Relaxed structures: amorphous Ni55Al24Ti14B7

A learned potential made each cell by melting and quenching, and DFT then relaxed it at 0 K.

A cell of the glass, with its volume free (Al23B7Ni54Ti14), relaxed in r2SCAN:
98
Lattice="10.498 0 0 0 10.498 0 0 0 10.498" pbc="T T T"
Al 0.581 7.36 0.138
Ni 0.721 2.023 0.28
Ni 10.057 4.315 0.39
Ni 8.929 6.232 0.426
Ni 4.878 8.77 0.376
Ni 2.31 9.117 0.418
Ti 6.645 4.774 0.463
Ni 6.949 7.489 0.832
Al 10.48 10.224 0.819
Al 8.853 2.329 0.935
Al 1.859 4.019 0.897
Ni 6.588 1.596 0.992
Ni 4.817 6.526 1.227
Ni 2.479 6.354 1.377
Ni 4.475 0.4 1.601
Al 6.639 9.739 1.687
B 4.912 2.352 1.78
Ni 4.309 4.306 1.765
Ni 2.909 2.267 2.106
Al 9.034 8.025 2.053
Ni 8.57 0.314 2.334
Ni 8.406 4.707 2.26
Ni 0.14 6.081 2.289
Ni 1.054 8.347 2.272
Ni 2.094 0.05 2.485
Ni 6.543 3.286 2.533
Ti 3.556 8.422 2.469
Ni 0.196 1.622 2.606
Al 0.002 3.894 2.932
Al 6.188 5.702 3.008
Ni 5.819 8.033 3.05
Ni 2.321 4.58 3.134
B 1.81 6.728 3.358
Ni 6.458 0.784 3.689
Ni 3.892 6.248 3.694
Ti 10.402 10.012 3.742
Ti 8.423 2.372 3.848
Ti 4.538 3.241 3.918
Al 4.073 0.23 3.985
Ni 7.991 8.849 4.01
Al 1.81 2.51 4.207
Ni 10.431 7.614 4.248
Ti 8.883 5.786 4.282
Ni 2.177 8.74 4.41
B 6.168 9.467 4.587
Ni 7.023 4.269 4.671
Ni 0.84 5.432 4.727
B 10.301 1.492 4.91
Ni 6.593 6.875 5.122
Ni 4.55 8.42 5.071
Ni 2.971 4.363 5.5
Ti 8.264 0.226 5.571
Ti 1.875 0.252 5.641
Ni 10.19 3.397 5.61
Al 2.644 6.764 5.728
Ni 3.741 1.929 5.751
Al 6.331 2.303 5.983
Ti 5.198 5.101 6.038
Al 8.724 7.774 6.026
B 0.224 6.779 6.162
Ni 0.279 8.871 6.41
Ni 6.752 8.874 6.451
Al 8.14 4.547 6.727
Ti 4.879 10.416 6.736
Ni 2.81 8.99 6.797
Al 1.733 2.851 6.869
Ni 0.08 0.961 6.971
Ni 8.529 2.215 7.063
Ni 0.964 5.105 7.084
Al 4.784 7.554 7.319
Ni 7.187 6.633 7.605
Ni 7.026 0.5 7.795
Ni 3.412 5.465 7.761
Ni 2.735 0.896 7.878
Al 4.347 2.812 7.878
Ni 1.536 7.277 7.854
Al 8.978 9.624 7.957
Ni 5.834 4.534 8.399
Ti 9.733 6.614 8.375
Ti 10.221 3.507 8.644
Ti 1.124 9.575 8.702
B 1.054 1.532 8.789
Ni 3.816 9.443 8.878
Al 6.605 8.775 8.974
Al 7.164 2.495 9.142
Ni 8.146 4.763 9.051
Ni 9.616 1.117 9.212
Ni 2.336 3.129 9.157
Ni 5.506 6.682 9.447
Ni 1.447 5.436 9.47
B 7.593 6.73 9.58
Al 5.414 0.506 9.672
Al 3.147 7.316 9.651
Al 3.927 4.889 9.976
Ni 8.958 8.457 10.026
Ni 7.847 0.042 10.208
Ni 4.719 2.719 10.309
Ti 2.774 0.89 10.406

A cell of the glass, with its volume free (Al25B7Ni56Ti14), relaxed in r2SCAN:
102
Lattice="10.6521 0 0 0 10.6521 0 0 0 10.6521" pbc="T T T"
Al 9.859 2.882 0.167
Ti 3.917 5.62 0.226
Al 1.521 4.246 0.446
Ni 6.579 0.573 0.489
Ni 3.363 8.039 0.635
Ni 10.288 9.224 0.766
Ni 10.149 5.373 0.864
B 7.922 1.948 0.978
Ti 5.69 2.964 1.115
Ni 7.953 4.078 1.067
Ti 7.757 6.54 1.148
Al 1.389 6.973 1.097
B 10.183 0.524 1.327
Ni 3.983 1.015 1.284
B 9.916 7.32 1.452
Ni 0.882 1.981 1.692
Al 1.828 10.075 1.68
Ni 6.507 8.961 1.834
Ni 2.962 3.181 2.046
Ni 8.351 0.239 2.181
Al 5.141 7.15 2.172
Ni 4.041 9.511 2.45
B 9.634 1.742 2.498
Ni 8.707 8.469 2.471
Al 5.888 0.395 2.739
Ni 7.361 2.526 2.831
Ni 9.685 3.733 2.77
Ni 6.586 5.06 2.761
Ni 0.506 8.152 2.912
Al 4.191 4.818 3.004
Ti 1.303 5.022 2.969
Ni 2.884 7.091 3.101
Ni 9.521 6.227 3.205
Ni 2.653 1.036 3.304
Ni 4.912 2.368 3.387
Ti 10.588 10.425 3.742
Al 0.7 2.477 4.029
Ti 7.308 7.126 4.086
Ni 7.326 9.725 4.131
Ni 2.373 9.367 4.24
Ni 8.978 1.713 4.375
Al 5.062 8.756 4.442
Ni 4.96 6.34 4.53
Al 3.185 3.049 4.73
Ti 8.198 4.191 4.713
Ni 9.39 8.482 4.729
Ni 5.809 4.008 4.843
Ni 0.098 4.737 4.937
Ni 2.607 5.426 5.041
Al 4.211 0.551 5.098
Al 6.648 1.701 5.092
Ti 0.863 7.341 5.135
B 3.241 7.413 5.087
Ni 1.997 1.1 5.677
Ni 9.019 6.219 5.724
Al 8.588 10.537 6.033
Ni 0.338 9.854 6.11
Ni 10.428 1.645 6.179
Ni 7.284 8.202 6.229
Ni 6.048 10.197 6.215
B 8.44 2.259 6.385
Ni 6.669 5.896 6.445
Ni 4.728 7.549 6.538
Ti 2.817 9.254 6.574
Ti 1.41 3.54 6.652
Ti 4.529 4.618 6.671
Ni 9.528 3.956 6.952
Al 9.447 8.11 7.13
Ni 0.281 5.976 7.173
Al 2.678 6.512 7.263
Al 7.2 3.807 7.518
Al 3.443 2.05 7.686
B 8.866 5.779 7.685
Ni 1.064 8.177 7.764
Ni 1.333 0.437 7.908
Ni 4.322 10.502 7.855
Ti 6.677 1.108 7.98
Ni 7.898 9.774 8.206
Ti 9.635 1.6 8.329
Al 5.864 8.604 8.259
Ni 4.811 6.119 8.557
Ni 2.816 4.411 8.655
Ni 7.643 7.035 8.736
Ni 5.157 3.58 8.823
Al 0.267 4.535 8.938
Ni 3.589 8.265 8.859
Ni 10.082 9.632 8.887
Ni 1.329 2.499 9.282
Ni 8.696 4.762 9.426
Ni 1.795 6.446 9.5
Ni 4.991 1.354 9.666
Ti 9.97 7.125 9.673
Al 2.854 0.406 9.754
Ni 7.351 2.635 9.8
Al 1.491 8.9 9.89
Al 6.468 5.096 9.96
Ni 0.569 0.523 10.302
Ni 8.786 0.603 10.329
Al 3.451 2.884 10.392
Ni 5.766 7.441 10.464
Al 7.862 9.036 10.515
Al 4.906 9.688 10.623

A cell of the glass, with its volume free (Al23B7Ni54Ti14), relaxed in r2SCAN:
98
Lattice="10.5024 0 0 0 10.5024 0 0 0 10.5024" pbc="T T T"
Ni 0.47 2.762 0.109
Ti 1.868 4.842 0.145
Ni 3.676 2.307 0.247
Ni 6.263 3.207 0.208
Al 5.721 0.568 0.313
Ni 7.978 7.274 0.42
Al 9.813 8.706 0.588
Ni 8.002 10.465 0.771
Ti 8.434 2.43 1.017
Ni 6.183 8.744 0.985
Ti 1.95 8.87 1.268
Ni 0.014 0.327 1.41
Al 4.32 4.346 1.407
Ni 7.79 4.799 1.431
Ni 0.98 6.673 1.367
Ni 5.999 6.293 1.499
Ni 3.625 0.173 1.572
B 2.972 6.381 1.837
Ni 10.416 4.18 2.033
Ni 4.215 7.972 1.99
Al 9.303 6.445 2.147
Ni 5.258 2.078 2.179
Ti 2.024 2.344 2.19
Ti 8.107 8.958 2.691
Ni 2.187 4.834 2.806
Ni 7.841 1.022 2.922
Ni 6.187 4.088 2.963
B 5.956 7.646 2.981
Ni 10.485 8.58 3.045
Ti 5.624 10.051 3.029
B 3.373 9.339 3.168
Ni 1.698 10.399 3.235
Ni 4.403 5.87 3.34
Ni 2.289 7.548 3.425
Ti 10.12 1.297 3.547
Ni 7.351 6.272 3.53
Ti 8.608 3.81 3.759
Ni 3.87 1.003 3.857
Ni 0.171 5.945 3.975
Ti 4.054 3.489 4.133
B 9.077 7.417 4.145
Ni 0.725 3.552 4.261
Al 6.282 1.957 4.398
Ni 4.413 8.111 4.477
B 7.371 10.246 4.547
Ni 6.801 8.303 4.802
Al 2.008 1.74 4.977
Ti 2.509 5.627 5.135
Ni 9.05 9.128 5.204
Ni 6.448 4.178 5.332
Al 0.689 7.858 5.27
Ni 8.409 1.198 5.406
Ti 2.958 9.811 5.422
Ni 0.455 10.436 5.395
Ni 5.519 10.428 5.52
Al 5.506 6.321 5.576
Al 8.228 5.962 5.663
Al 0.082 4.852 6.156
Ni 8.524 3.569 6.341
Al 10.438 2.236 6.402
Ni 3.935 1.503 6.501
Ni 2.163 3.527 6.465
Ni 6.41 2.005 6.784
Al 4.603 3.9 6.837
Ni 5.24 8.534 6.847
Al 3.216 7.57 6.852
Al 7.445 9.902 6.888
Ni 1.385 9.011 7.228
Ni 7.339 7.404 7.253
Ni 9.657 0.15 7.439
Ni 1.636 0.877 7.357
B 8.327 1.767 7.357
Ni 0.999 6.618 7.399
Al 9.619 8.154 7.556
Ni 8.998 5.53 7.881
Ni 5.057 6.134 7.89
Al 2.814 5.314 8.077
Ti 7.021 3.924 8.255
Ti 3.413 10.107 8.29
Ni 0.657 4.447 8.546
Ni 5.744 10.308 8.468
Ni 9.35 2.941 8.639
Al 5.043 2.059 8.748
Al 2.397 2.72 8.715
B 8.221 6.992 9.018
Ni 7.423 1.434 9.126
Al 6.024 8.05 9.131
Ni 8.168 9.183 9.19
Al 2.02 7.654 9.347
Ni 0.596 9.563 9.316
Ni 4.459 4.304 9.423
Ni 10.281 6.902 9.604
Al 9.672 0.815 9.706
Ni 6.676 5.717 9.698
Ni 4.02 9.034 10.242
Ti 9.357 4.871 10.276
Al 4.217 6.557 10.346
Al 1.876 0.726 10.38

A cell of the glass, with its volume free (Al25B7Ni56Ti14), relaxed in r2SCAN:
102
Lattice="10.6581 0 0 0 10.6581 0 0 0 10.6581" pbc="T T T"
Ni 4.516 8.175 0.054
Ni 6.646 7.309 0.432
Ni 2.797 2.161 0.504
Al 9.313 1.983 0.578
Ti 4.866 3.842 0.693
Al 10.656 8.157 0.74
Ni 9.575 10.261 0.682
Ni 5.189 1.498 1.007
B 0.223 5.707 0.974
Ni 9.353 4.404 1.092
Ti 1.364 0.31 1.166
Ni 2.339 4.45 1.346
Al 5.713 9.732 1.259
Al 3.859 6.316 1.409
Ni 7.494 0.625 1.469
Ni 7.113 3.204 1.585
Ni 0.642 2.543 1.849
Ti 8.068 8.629 1.884
Al 3.164 8.779 1.927
Ni 1.539 6.773 2.001
Al 7.309 5.637 2.102
Ni 3.61 0.329 2.441
Ni 9.618 6.603 2.361
Ni 5.421 7.662 2.644
Al 3.213 2.666 2.776
Al 9.724 0.65 2.871
Ni 9.165 3.08 3.033
Al 0.373 4.617 2.989
Ni 5.109 4.88 3.041
Al 5.97 1.685 3.191
Ni 9.883 8.867 3.392
Ni 6.162 9.893 3.528
Ni 1.403 1.171 3.726
Al 2.841 5.082 3.701
Ni 3.127 7.334 3.719
Ni 7.48 7.537 3.937
Ni 7.102 3.805 3.984
Ti 1.581 9.577 4.066
Al 0.653 7.063 4.201
B 6.602 5.681 4.353
Ni 8.061 1.513 4.471
Ni 4.11 9.27 4.565
Ti 8.973 5.517 4.691
Ti 3.635 0.89 4.847
Ni 4.768 3.074 4.792
Ni 5.029 6.664 4.936
Ti 10.452 2.633 4.982
Al 7.957 9.832 5.002
Ni 10.149 0.044 5.12
Ni 2.309 2.96 5.103
Ni 1.069 5.011 5.388
Ni 5.97 0.675 5.533
B 6.59 2.589 5.534
Ni 9.33 8.011 5.556
Ni 8.332 3.43 6.074
Ni 6.149 4.578 6.135
Al 3.615 4.77 6.14
Ti 2.876 7.575 6.138
Al 5.693 8.654 6.148
B 2.773 9.831 6.108
Ni 7.191 6.745 6.239
Ni 0.819 8.98 6.342
B 10.07 4.501 6.46
Ti 1.284 0.755 6.588
Al 0.225 6.669 6.744
Al 8.709 1.223 6.856
B 7.861 8.481 7.038
Ni 3.67 2.555 7.151
Al 1.364 3.464 7.343
Ni 4.733 6.459 7.335
Ni 9.438 9.708 7.39
Ti 4.468 0.308 7.527
Ni 6.412 2.116 7.514
Ni 6.979 10.18 7.524
B 9.729 3.279 7.596
Al 8.052 4.99 7.78
Ni 2.184 5.685 7.819
Ni 8.965 7.231 7.982
Ni 2.476 9.643 8.162
Al 5.326 4.149 8.364
Ni 10.492 5.143 8.447
Ni 4.993 8.869 8.507
Ni 10.556 1.772 8.58
Ti 6.486 7.009 8.731
Ni 0.544 7.744 8.823
Al 3.09 7.479 8.931
Al 2.236 1.507 8.981
Ni 8.51 0.728 9.246
Al 0.25 10.091 9.229
Ni 4.563 2.071 9.359
Ni 8.886 3.472 9.429
Ni 2.995 3.982 9.37
Ti 8.101 9.105 9.606
Ni 6.102 0.063 9.733
Ni 4.581 5.824 9.857
Al 6.864 2.303 10.045
Ti 0.724 3.643 10.238
Ni 6.94 4.859 10.187
Ni 1.561 6.048 10.234
Ti 8.983 6.218 10.217
Al 3.759 10.539 10.327
Ni 2.017 8.896 10.513

A cell of the glass, with its volume free (Al23B7Ni54Ti14), relaxed in r2SCAN:
98
Lattice="10.4853 0 0 0 10.4853 0 0 0 10.4853" pbc="T T T"
Ni 2.432 0.712 0.047
Al 4.769 0.726 0.146
Ti 0.323 2.064 0.252
Ni 9.394 6.349 0.34
Ni 4.952 6.907 0.637
Ni 9.099 3.836 0.741
Ni 7.092 5.477 0.702
Ni 1.673 6.946 0.788
Al 2.924 2.944 0.947
Ni 3.604 9.225 0.861
Ni 4.954 4.346 1.101
Al 7.242 7.645 1.256
Ni 8.328 9.774 1.26
B 10.279 10.235 1.289
Ti 0.551 5.008 1.753
Ni 5.905 1.763 1.934
Ni 1.143 0.957 2.142
Al 9.938 7.974 2.143
Al 8.954 1.526 2.191
Al 7.345 3.668 2.25
Ni 1.529 9.145 2.198
Ni 3.536 0.831 2.263
Ni 3.014 5.163 2.468
Al 3.442 7.572 2.456
Ti 5.579 9.625 2.458
Ni 8.622 5.983 2.669
Ni 1.758 3.073 3.014
Ti 5.748 5.776 2.95
Ni 9.745 3.513 3.125
Al 4.276 3.149 3.232
Ni 7.748 8.555 3.34
Ni 1.235 6.747 3.413
Ni 9.914 10.202 3.402
Ni 7.345 0.5 3.555
B 0.238 1.743 3.751
B 1.62 4.793 3.996
Ni 5.008 0.875 4.166
Ni 6.378 2.704 4.186
Ni 5.251 7.59 4.209
Ni 3.571 9.406 4.187
Ti 2.514 1.177 4.497
Ni 7.856 4.537 4.479
Al 1.226 8.989 4.557
Al 10.075 5.368 4.705
Al 3.271 6.345 4.761
Ni 9.729 7.757 4.816
Al 7.548 6.846 4.858
Ti 8.771 2.199 5.116
Ni 3.026 3.962 5.129
Ni 0.622 3.162 5.185
Ni 5.383 4.865 5.219
Ni 6.128 9.379 5.315
Al 8.514 9.832 5.298
Ni 0.282 0.613 5.693
B 6.868 3.593 5.871
Ni 6.724 1.171 6.026
Ni 1.258 7.047 6.088
Al 4.766 2.624 6.203
Ni 3.802 8.215 6.331
Ni 4.435 0.229 6.369
Al 5.63 6.834 6.598
Ni 2.342 2.221 6.708
Al 2.318 9.978 6.682
Ni 9.348 3.988 6.846
Ni 7.346 5.32 6.785
Ni 7.88 8.193 6.915
Ti 1.346 4.703 6.989
Ni 3.459 5.666 6.994
Al 9.468 6.465 7.071
Ti 10.361 9.056 7.322
Ti 0.031 2.078 7.693
Al 8.167 0.251 7.768
B 3.44 3.754 7.81
Al 5.802 9.123 7.763
Al 7.027 2.784 7.855
Ni 5.341 4.671 8.026
Al 2.314 7.537 8.105
Al 3.535 1.254 8.378
Ni 1.311 0.368 8.518
Ni 5.856 0.832 8.497
Ni 4.509 7.081 8.747
Ni 6.792 6.896 8.863
Ni 3.625 9.43 8.9
Ni 0.267 6.938 8.963
Ni 2.01 2.973 9.107
Ti 8.11 4.975 9.069
Ni 8.899 2.588 9.218
Ti 8.56 8.369 9.404
Ni 4.486 3.019 9.534
Al 0.238 4.551 9.463
Ni 9.668 0.116 9.694
Ti 3.096 5.265 9.758
B 5.57 5.398 9.872
Ni 6.668 3.268 10.233
B 3.284 7.695 10.191
Ti 1.094 9.042 10.176
Ni 6.019 9.126 10.228
Ti 7.421 1 10.379

A cell of the glass, with its volume free (Al25B7Ni56Ti14), relaxed in r2SCAN:
102
Lattice="10.6411 0 0 0 10.6411 0 0 0 10.6411" pbc="T T T"
Ti 7.257 1.371 0.082
Ni 1.738 0.599 0.208
Ti 6.755 5.347 0.245
Ni 3.216 2.825 0.315
Al 1.993 4.856 0.415
B 7.862 9.723 0.399
Al 9.928 0.163 0.576
Ni 2.376 7.23 0.603
Ti 10.547 6.702 0.713
Ni 7.303 7.722 0.784
Al 4.92 7.549 0.895
Ni 9.46 4.344 1.14
Al 3.226 9.537 1.11
Ti 0.716 2.674 1.283
Ni 5.717 9.851 1.263
Ni 0.763 9.103 1.399
Ni 5.443 1.806 1.616
Ni 7.277 3.618 1.781
Ni 9.109 1.975 1.914
Al 4.743 4.014 1.88
Al 9.087 8.61 1.976
Al 3.204 1.359 2.134
Ni 7.802 10.519 2.287
B 7.179 1.737 2.482
Ni 0.943 0.655 2.577
Ni 2.55 3.758 2.702
Al 8.585 6.035 2.743
Ti 3.063 6.235 2.829
Al 5.974 6.107 2.905
Al 0.479 4.879 2.981
Ni 0.142 7.358 3.01
Ni 6.782 8.411 3.14
Ni 4.292 8.488 3.097
Ti 1.903 8.914 3.507
Ti 5.533 0.247 3.596
B 10.156 2.054 3.61
Ni 9.062 3.828 3.788
Ti 9.945 10.352 3.897
Al 6.449 3.398 3.999
Ni 8.176 1.61 4.124
Ni 4.215 2.358 4.129
Ni 3.088 0.113 4.205
Ti 1.682 2.143 4.44
Ni 4.446 4.679 4.352
B 1.316 6.729 4.421
Ni 8.911 8.137 4.361
Ni 7.468 10.103 4.791
Ni 2.087 4.883 4.907
Ni 7.384 5.565 4.917
Ni 10.088 6.002 4.873
Ni 5.089 6.852 4.938
Ni 2.924 7.5 5.317
Ni 4.795 9.308 5.392
Ni 0.492 8.419 5.482
Al 6.936 7.972 5.629
Ni 6.329 1.593 5.665
Ni 10.076 1.675 5.652
Al 0.122 3.96 5.793
B 2.839 9.477 5.827
B 3.331 3.453 5.855
Al 8.162 3.478 6.034
Ni 1.27 0.02 6.238
Ti 3.89 1.141 6.215
B 5.571 5.476 6.28
Ni 5.292 3.48 6.496
Al 9.168 10.142 6.485
Ni 3.598 5.357 6.701
Al 1.219 6.466 6.666
Al 9.278 7.354 6.654
Ni 1.748 2.397 6.909
Al 6.51 10.264 6.942
Ni 7.155 6.151 7.278
Al 4.774 7.594 7.309
Ni 9.463 5.208 7.368
Ni 7.989 1.612 7.535
Ni 2.264 8.587 7.538
Ni 10.021 2.935 7.795
Ni 4.336 10.003 7.787
Ni 1.367 4.562 7.931
Ni 10.472 8.982 7.936
Ni 7.766 8.499 8.035
Al 5.672 1.668 8.34
Al 10.567 0.763 8.372
Ni 5.332 5.032 8.429
Ti 3.516 3.46 8.541
Al 2.535 0.602 8.58
Ti 7.61 3.775 8.703
Al 2.876 6.376 8.875
Ni 0.373 6.786 8.923
Ni 8.381 10.546 9.123
Al 8.511 6.569 9.258
Ni 1.306 2.611 9.45
Ni 6.018 7.11 9.352
Ti 10.273 4.453 9.611
Ni 3.76 8.546 9.579
Ti 6.067 9.501 9.56
Al 1.303 8.968 9.776
Ni 9.412 2.222 10.054
Ni 4.367 0.657 10.228
Ni 5.591 3.258 10.225
Ni 9.433 8.598 10.164
Ni 4.241 5.439 10.639
